Relaxed point defects in Sn6SiO8 (F-43m)

Each is one defect in a periodic cell, named by the atoms that it adds and removes. Nearby atoms may have rearranged, and its site needn't be the most stable one. Unless it was free, the lattice is the bulk crystal's, which may come from another functional.

One interstitial Cu atom (CuO32Si4Sn24, charge +1), loosely relaxed in r2SCAN:
61
Lattice="0 0 -10.3602 10.3602 0 0 0 -10.3602 0" pbc="T T T"
Sn 7.638 -4.965 -10.354
Sn 10.125 -7.908 -10.335
Sn 2.62 -5.444 -10.247
Sn 2.454 -10.122 -9.995
O 9.075 -9.443 -9.405
O 6.296 -6.239 -9.353
O 4.017 -4.191 -9.298
O 0.98 -1.05 -9.253
O 8.623 -1.738 -8.757
O 1.598 -8.649 -8.677
O 3.525 -6.758 -8.662
O 6.741 -3.622 -8.749
Sn 5.173 -5.241 -7.935
Sn 9.946 -0.236 -7.907
Si 7.69 -2.677 -7.788
Si 2.579 -7.735 -7.736
Sn 10.168 -5.034 -7.71
Sn 5.473 -0.082 -7.727
O 3.567 -8.7 -6.837
O 8.638 -3.618 -6.822
O 6.736 -1.737 -6.829
O 1.63 -6.819 -6.748
O 4.164 -1.071 -6.401
O 9.241 -6.252 -6.283
O 1.003 -4.084 -6.278
O 6.332 -9.334 -6.18
Sn 2.653 -10.284 -5.544
Sn 0.024 -7.719 -5.339
Sn 2.402 -5.221 -5.262
Sn 5.17 -2.468 -5.263
Sn 5.173 -7.943 -5.185
Cu 5.128 -5.201 -5.201
Sn 7.878 -5.212 -5.126
Sn 0.036 -2.689 -5.05
Sn 7.664 -10.3 -4.865
O 3.991 -9.332 -4.222
O 1.051 -6.325 -4.153
O 9.284 -4.149 -4.058
O 6.127 -1.091 -4.052
O 6.784 -8.688 -3.609
O 1.624 -3.592 -3.633
O 3.515 -1.697 -3.639
O 8.682 -6.775 -3.542
Sn 10.326 -5.342 -2.673
Si 2.575 -2.65 -2.678
Sn 4.802 -0.157 -2.713
Si 7.722 -7.752 -2.626
Sn 0.31 -10.339 -2.519
Sn 5.058 -5.173 -2.473
O 8.654 -8.721 -1.679
O 6.726 -6.82 -1.7
O 3.513 -3.596 -1.711
O 1.652 -1.672 -1.73
O 9.438 -1.103 -1.244
O 4.101 -6.342 -1.065
O 6.124 -4.061 -1.102
O 1.075 -9.234 -0.937
Sn 7.832 -0.132 -0.367
Sn 5.4 -7.724 -0.155
Sn 0.211 -2.503 -0.179
Sn 4.902 -2.694 -0.078

One interstitial Cu atom (CuO32Si4Sn24, charge +3, atomic moments summing to 1.8 μB), loosely relaxed in r2SCAN:
61
Lattice="0 0 -10.3602 10.3602 0 0 0 -10.3602 0" pbc="T T T"
Sn 5.306 -2.663 -10.268
Sn 5.027 -7.706 -10.22
Sn 10.194 -2.451 -10.157
Sn 7.846 -10.325 -9.926
O 1.141 -1.016 -9.383
O 6.264 -6.283 -9.268
O 4.11 -4.087 -9.275
O 9.466 -9.226 -9.218
O 8.594 -1.695 -8.663
O 1.741 -8.577 -8.642
O 3.716 -6.793 -8.626
O 6.664 -3.59 -8.609
Sn 0.448 -10.117 -7.864
Sn 5.193 -5.176 -7.921
Sn 4.86 -10.272 -7.65
Si 2.678 -7.661 -7.68
Sn 0.138 -5.327 -7.741
Si 7.643 -2.622 -7.707
O 1.765 -6.609 -6.796
O 6.689 -1.633 -6.787
O 8.59 -3.554 -6.731
O 3.543 -8.601 -6.631
O 6.143 -9.258 -6.304
O 9.305 -6.26 -6.28
O 1.071 -4.085 -6.304
O 3.99 -1.058 -6.14
Sn 7.667 -0.087 -5.488
Sn 10.23 -2.623 -5.395
Cu 5.173 -5.168 -5.169
Sn 7.926 -5.16 -5.238
Sn 2.428 -5.145 -5.188
Sn 5.131 -7.917 -5.137
Sn 5.134 -2.41 -5.113
Sn 10.257 -7.673 -5.024
Sn 2.638 -0.059 -4.849
O 9.271 -4.049 -4.165
O 6.333 -1.055 -4.162
O 1.081 -6.217 -4.083
O 4.169 -9.291 -3.965
O 8.656 -6.764 -3.726
O 6.716 -8.589 -3.562
O 1.703 -3.67 -3.59
O 3.627 -1.796 -3.61
Si 7.745 -7.654 -2.674
Sn 0.082 -4.981 -2.692
Sn 5.519 -10.229 -2.625
Si 2.651 -2.703 -2.643
Sn 9.911 -0.017 -2.499
Sn 5.236 -5.181 -2.423
O 8.693 -8.592 -1.73
O 6.861 -6.619 -1.743
O 3.614 -3.659 -1.695
O 1.694 -1.756 -1.732
O 0.948 -9.409 -1.263
O 4.113 -6.245 -1.076
O 6.307 -4.103 -1.054
O 9.094 -1.033 -0.88
Sn 2.474 -0.209 -0.434
Sn 0.037 -7.88 -0.18
Sn 7.726 -5.327 -0.07
Sn 2.678 -5.021 -0.129

One interstitial Cu atom (CuO32Si4Sn24, charge -1), loosely relaxed in r2SCAN:
61
Lattice="0 0 -10.3602 10.3602 0 0 0 -10.3602 0" pbc="T T T"
Sn 7.811 -0.019 -10.165
Sn 4.981 -7.69 -10.138
O 9.322 -9.254 -9.262
O 4.18 -4.074 -9.336
O 1.057 -1.088 -9.318
O 6.265 -6.303 -9.228
O 3.462 -6.853 -8.796
O 8.648 -1.628 -8.844
O 1.642 -8.808 -8.713
O 6.82 -3.575 -8.656
Sn 0.181 -10.24 -7.866
Si 2.577 -7.808 -7.795
Si 7.795 -2.571 -7.795
Sn 0.223 -5.219 -7.669
Sn 5.287 -4.862 -7.733
Sn 5.069 -0.249 -7.628
Cu 6.837 -6.935 -7.218
O 1.626 -6.853 -6.86
O 8.832 -3.447 -6.882
O 6.865 -1.599 -6.854
O 3.552 -8.731 -6.85
O 6.164 -9.395 -6.335
O 9.418 -6.246 -6.295
O 1.168 -4.086 -6.183
O 4.079 -1.242 -6.09
Sn 5.043 -7.801 -5.416
Sn 10.218 -2.685 -5.326
Sn 7.648 -0.087 -5.331
Sn 0.14 -7.646 -5.194
Sn 7.807 -5.355 -5.224
Sn 2.699 -0.11 -4.979
Sn 2.592 -5.002 -4.932
Sn 5.097 -2.614 -4.837
O 9.274 -4.133 -4.193
O 4.177 -9.298 -4.123
O 6.283 -1.063 -4.065
O 1.13 -6.213 -4.05
O 8.705 -6.813 -3.697
O 6.859 -8.723 -3.52
O 3.438 -1.636 -3.478
O 1.598 -3.602 -3.376
Sn 5.412 -10.112 -2.667
Si 7.816 -7.719 -2.651
Sn 10.318 -5.106 -2.703
Sn 5.267 -5.336 -2.558
Sn 10.199 -10.299 -2.511
Si 2.511 -2.563 -2.492
O 8.818 -8.584 -1.673
O 6.892 -6.733 -1.712
O 1.513 -1.592 -1.622
O 3.49 -3.409 -1.486
O 1.038 -9.283 -1.115
O 4.13 -6.259 -1.05
O 6.277 -4.174 -1.117
O 9.172 -1.01 -1.048
Sn 5.179 -2.675 -0.17
Sn 10.32 -7.83 -0.078
Sn 7.684 -5.3 -0.05
Sn 2.466 -0.087 -0.144
Sn 2.705 -5.101 -0.026
Sn 10.254 -2.478 -0.006

One interstitial Cu atom (CuO32Si4Sn24, atomic moments summing to 0.5 μB), loosely relaxed in r2SCAN:
61
Lattice="0 0 -10.3602 10.3602 0 0 0 -10.3602 0" pbc="T T T"
Sn 10.299 -7.873 -10.261
Sn 7.737 -5.276 -10.252
Sn 7.835 -0.102 -10.341
Sn 5.015 -7.735 -10.176
O 4.098 -4.156 -9.296
O 1.035 -1.119 -9.317
O 9.217 -9.35 -9.24
O 6.294 -6.346 -9.055
O 3.377 -7.001 -8.956
O 8.641 -1.763 -8.966
O 1.424 -8.767 -8.548
O 6.705 -3.545 -8.531
Si 2.507 -7.779 -7.8
Si 7.771 -2.535 -7.797
Sn 0.06 -0.008 -7.844
Sn 0.228 -5.07 -7.674
Sn 5.228 -0.191 -7.67
Cu 6.556 -7.617 -7.623
Sn 5.186 -4.857 -7.639
O 1.717 -6.658 -6.882
O 6.992 -1.387 -6.904
O 3.463 -8.687 -6.822
O 8.759 -3.414 -6.827
O 6.24 -9.08 -6.384
O 9.45 -6.268 -6.371
O 4.246 -1.193 -6.166
O 1.029 -3.928 -6.105
Sn 4.783 -7.744 -5.332
Sn 0.274 -7.638 -5.293
Sn 7.883 -5.479 -5.255
Sn 7.708 -10.18 -5.247
Sn 10.001 -2.626 -5.205
Sn 2.704 -0.255 -5.125
Sn 2.491 -4.817 -4.922
Sn 5.291 -2.567 -4.91
O 4.066 -9.34 -4.177
O 9.153 -4.221 -4.152
O 1.122 -6.16 -4.098
O 6.333 -0.907 -4.13
O 8.748 -6.913 -3.736
O 3.499 -1.792 -3.645
O 6.782 -8.667 -3.424
O 1.543 -3.585 -3.303
Sn 5.33 -10.109 -2.696
Sn 10.281 -5.189 -2.673
Si 7.851 -7.726 -2.61
Sn 10.337 -10.192 -2.503
Sn 5.421 -5.29 -2.499
Si 2.594 -2.583 -2.52
O 8.832 -8.642 -1.662
O 7.056 -6.647 -1.653
O 3.577 -3.483 -1.556
O 1.738 -1.502 -1.632
O 4.236 -6.262 -1.068
O 9.296 -1.031 -1.146
O 1.072 -9.245 -0.992
O 6.311 -4.176 -0.949
Sn 2.707 -5.198 -0.097
Sn 5.122 -2.714 -0.068
Sn 10.288 -2.518 -0.058
Sn 2.487 -0.103 -0.065

One interstitial Cu atom (CuO32Si4Sn24, charge +2, atomic moments summing to 0.9 μB), relaxed in r2SCAN:
61
Lattice="0 0 -10.3602 10.3602 0 0 0 -10.3602 0" pbc="T T T"
Sn 10.087 -7.912 -10.334
Sn 2.604 -5.433 -10.262
Sn 7.635 -4.978 -10.312
Sn 2.451 -10.105 -9.945
O 9.046 -9.472 -9.422
O 6.275 -6.243 -9.305
O 4.002 -4.174 -9.301
O 0.963 -1.044 -9.253
O 1.611 -8.593 -8.653
O 6.713 -3.672 -8.701
O 8.604 -1.799 -8.741
O 3.539 -6.703 -8.633
Sn 5.143 -5.213 -7.942
Sn 9.9 -0.27 -7.91
Si 7.676 -2.714 -7.76
Si 2.603 -7.701 -7.713
Sn 10.2 -5.027 -7.707
Sn 5.514 -0.1 -7.736
O 3.594 -8.678 -6.841
O 8.613 -3.674 -6.793
O 6.738 -1.768 -6.801
O 1.673 -6.784 -6.705
O 4.181 -1.068 -6.414
O 9.239 -6.258 -6.291
O 1.034 -4.095 -6.257
O 6.36 -9.357 -6.18
Sn 2.651 -10.288 -5.582
Sn 0.064 -7.727 -5.364
Sn 5.176 -7.968 -5.207
Sn 2.407 -5.206 -5.209
Cu 5.16 -5.182 -5.189
Sn 7.877 -5.217 -5.163
Sn 5.173 -2.444 -5.237
Sn 0.038 -2.688 -5.043
Sn 7.684 -10.294 -4.827
O 3.974 -9.336 -4.234
O 1.056 -6.319 -4.143
O 9.253 -4.159 -4.073
O 6.132 -1.073 -4.029
O 1.661 -3.62 -3.672
O 3.525 -1.697 -3.655
O 6.768 -8.679 -3.609
O 8.626 -6.731 -3.558
Sn 10.264 -5.378 -2.673
Si 2.598 -2.667 -2.711
Sn 4.786 -0.135 -2.705
Si 7.69 -7.727 -2.635
Sn 0.37 -10.335 -2.53
Sn 5.084 -5.184 -2.468
O 3.55 -3.626 -1.764
O 1.671 -1.709 -1.755
O 8.627 -8.677 -1.682
O 6.679 -6.794 -1.719
O 9.46 -1.096 -1.282
O 4.094 -6.33 -1.086
O 6.137 -4.071 -1.107
O 1.076 -9.23 -0.916
Sn 7.829 -0.128 -0.446
Sn 0.225 -2.501 -0.201
Sn 5.384 -7.721 -0.14
Sn 4.89 -2.681 -0.109

One interstitial F atom (FO32Si4Sn24, charge -1), loosely relaxed in r2SCAN:
61
Lattice="0 0 -10.3602 10.3602 0 0 0 -10.3602 0" pbc="T T T"
Sn 10.124 -7.796 -10.353
Sn 5.471 -7.636 -10.289
Sn 2.677 -5.462 -10.229
Sn 2.527 -10.029 -10.04
O 6.404 -5.996 -9.475
O 9.165 -9.327 -9.31
O 4.059 -4.199 -9.327
O 1.102 -0.966 -9.225
O 6.935 -3.469 -8.878
O 3.522 -6.838 -8.731
O 8.777 -1.598 -8.748
O 1.575 -8.684 -8.597
Sn 5.378 -5.128 -7.884
Si 7.823 -2.58 -7.829
Sn 10.161 -0.053 -7.835
Si 2.586 -7.728 -7.724
Sn 10.193 -5.089 -7.691
Sn 5.547 -0.138 -7.631
F 5.797 -7.341 -7.408
O 8.758 -3.543 -6.876
O 3.506 -8.682 -6.754
O 1.66 -6.733 -6.795
O 6.854 -1.707 -6.842
O 1.011 -4.083 -6.278
O 4.209 -1.123 -6.335
O 9.257 -6.256 -6.238
O 6.321 -9.461 -6.012
Sn 2.68 -0.005 -5.462
Sn 2.485 -5.235 -5.361
Sn 5.128 -7.882 -5.35
Sn 10.352 -7.691 -5.19
Sn 10.27 -2.705 -5.159
Sn 5.125 -2.556 -5.104
Sn 7.826 -5.333 -5.029
Sn 7.666 -0.014 -4.742
O 3.978 -9.366 -4.205
O 1.106 -6.259 -4.149
O 9.269 -4.18 -4.057
O 6.145 -1.161 -3.927
O 8.654 -6.966 -3.664
O 3.482 -1.723 -3.624
O 1.499 -3.529 -3.506
O 6.825 -8.935 -3.342
Sn 0.171 -5.128 -2.673
Sn 4.892 -0.018 -2.674
Si 7.738 -7.81 -2.582
Si 2.526 -2.595 -2.624
Sn 0.282 -10.291 -2.462
Sn 5.099 -5.311 -2.532
O 6.768 -6.768 -1.772
O 1.665 -1.55 -1.679
O 3.406 -3.559 -1.64
O 8.73 -8.625 -1.548
O 6.09 -3.983 -1.224
O 9.452 -1.051 -1.145
O 4.152 -6.388 -1.018
O 1.095 -9.143 -0.93
Sn 7.687 -4.763 -0.159
Sn 4.817 -2.69 -0.166
Sn 7.878 -0.112 -0.154
Sn 0.251 -2.425 -0.068

One interstitial F atom (FO32Si4Sn24, charge +1), loosely relaxed in r2SCAN:
61
Lattice="0 0 -10.3602 10.3602 0 0 0 -10.3602 0" pbc="T T T"
Sn 7.756 -5.154 -10.23
Sn 7.862 -0.019 -10.057
Sn 10.27 -2.474 -10.033
O 3.977 -3.989 -9.556
O 9.399 -9.216 -9.235
O 6.299 -6.36 -9.233
O 1.087 -0.963 -9.183
O 1.767 -8.568 -8.717
O 8.471 -1.739 -8.741
O 6.679 -3.768 -8.607
O 3.614 -6.618 -8.526
Sn 5.036 -5.122 -8.349
Sn 0.337 -9.967 -7.783
Si 2.7 -7.707 -7.67
Si 7.642 -2.722 -7.72
Sn 0.338 -5.447 -7.582
Sn 5.078 -0.37 -7.612
O 8.729 -3.615 -6.888
O 3.672 -8.738 -6.849
O 6.688 -1.837 -6.726
O 1.738 -6.891 -6.615
F 4.606 -4.498 -6.565
O 6.275 -9.5 -6.394
O 9.4 -6.303 -6.181
O 1.208 -4.227 -6.146
O 4.042 -1.156 -6.002
Sn 5.265 -7.892 -5.545
Sn 7.881 -5.071 -5.439
Sn 0.086 -2.679 -5.315
Sn 7.714 -0.183 -5.311
Sn 2.718 -10.271 -4.954
Sn 10.318 -7.659 -4.885
Sn 2.501 -5.169 -4.782
Sn 5.066 -2.5 -4.753
O 4.275 -9.123 -4.153
O 9.223 -4.004 -4.232
O 6.301 -1.003 -3.994
O 0.956 -6.17 -3.819
O 6.997 -8.735 -3.624
O 1.56 -3.408 -3.562
O 8.706 -6.701 -3.418
O 3.452 -1.451 -3.399
Sn 5.458 -9.992 -2.689
Si 7.851 -7.813 -2.579
Sn 5.463 -5.498 -2.611
Sn 10.038 -5.021 -2.627
Si 2.489 -2.493 -2.577
Sn 10.186 -0.161 -2.429
O 3.503 -3.517 -1.752
O 8.817 -8.756 -1.653
O 6.812 -7.009 -1.566
O 1.553 -1.669 -1.516
O 1.053 -9.369 -1.144
O 4.209 -6.303 -1.105
O 6.297 -4.267 -1.102
O 9.208 -1.114 -0.86
Sn 2.622 -5.126 -0.419
Sn 5.109 -2.67 -0.443
Sn 10.332 -7.871 -0.198
Sn 2.492 -0.116 -0.14
Sn 5.231 -7.827 -0.045

One interstitial F atom (FO32Si4Sn24, atomic moments summing to 0.8 μB), relaxed in r2SCAN:
61
Lattice="0 0 -10.3602 10.3602 0 0 0 -10.3602 0" pbc="T T T"
Sn 5.274 -7.771 -10.316
Sn 7.722 -5.083 -10.182
Sn 10.354 -2.514 -10.159
Sn 7.875 -0.089 -10.009
O 4.176 -4.212 -9.482
O 6.312 -6.301 -9.262
O 1.156 -1.034 -9.256
O 9.419 -9.282 -9.206
O 1.783 -8.709 -8.753
O 8.626 -1.695 -8.679
O 3.574 -6.709 -8.644
O 6.807 -3.705 -8.631
Sn 5.118 -5.175 -7.94
Sn 0.371 -10.122 -7.804
Si 2.647 -7.738 -7.745
Si 7.698 -2.649 -7.721
Sn 0.223 -5.411 -7.632
Sn 4.996 -0.315 -7.619
O 3.591 -8.675 -6.787
O 1.625 -6.874 -6.789
F 4.149 -3.704 -6.847
O 8.709 -3.509 -6.759
O 6.677 -1.735 -6.818
O 6.217 -9.422 -6.425
O 9.303 -6.265 -6.201
O 1.129 -4.234 -6.177
O 4.04 -1.066 -5.95
Sn 5.184 -7.863 -5.515
Sn 7.856 -5.009 -5.364
Sn 7.694 -0.115 -5.392
Sn 0.074 -2.687 -5.277
Sn 10.244 -7.663 -4.957
Sn 2.514 -5.19 -4.931
Sn 2.715 -10.29 -4.818
Sn 5.072 -2.518 -4.841
O 9.258 -4.024 -4.157
O 4.292 -9.128 -4.076
O 6.339 -1.005 -4.08
O 0.999 -6.229 -3.94
O 7.047 -8.761 -3.638
O 1.65 -3.532 -3.56
O 8.764 -6.741 -3.429
O 3.471 -1.531 -3.386
Sn 5.549 -10.055 -2.685
Si 7.856 -7.809 -2.583
Sn 5.425 -5.485 -2.565
Sn 10.187 -5.086 -2.631
Si 2.526 -2.581 -2.547
Sn 10.146 -0.139 -2.449
O 8.79 -8.743 -1.61
O 6.792 -6.99 -1.633
O 3.503 -3.547 -1.638
O 1.517 -1.712 -1.58
O 1.021 -9.376 -1.159
O 4.196 -6.392 -1.126
O 6.321 -4.227 -1.137
O 9.206 -1.131 -0.884
Sn 5.092 -2.753 -0.29
Sn 10.307 -7.897 -0.153
Sn 2.723 -5.267 -0.172
Sn 2.513 -0.098 -0.2
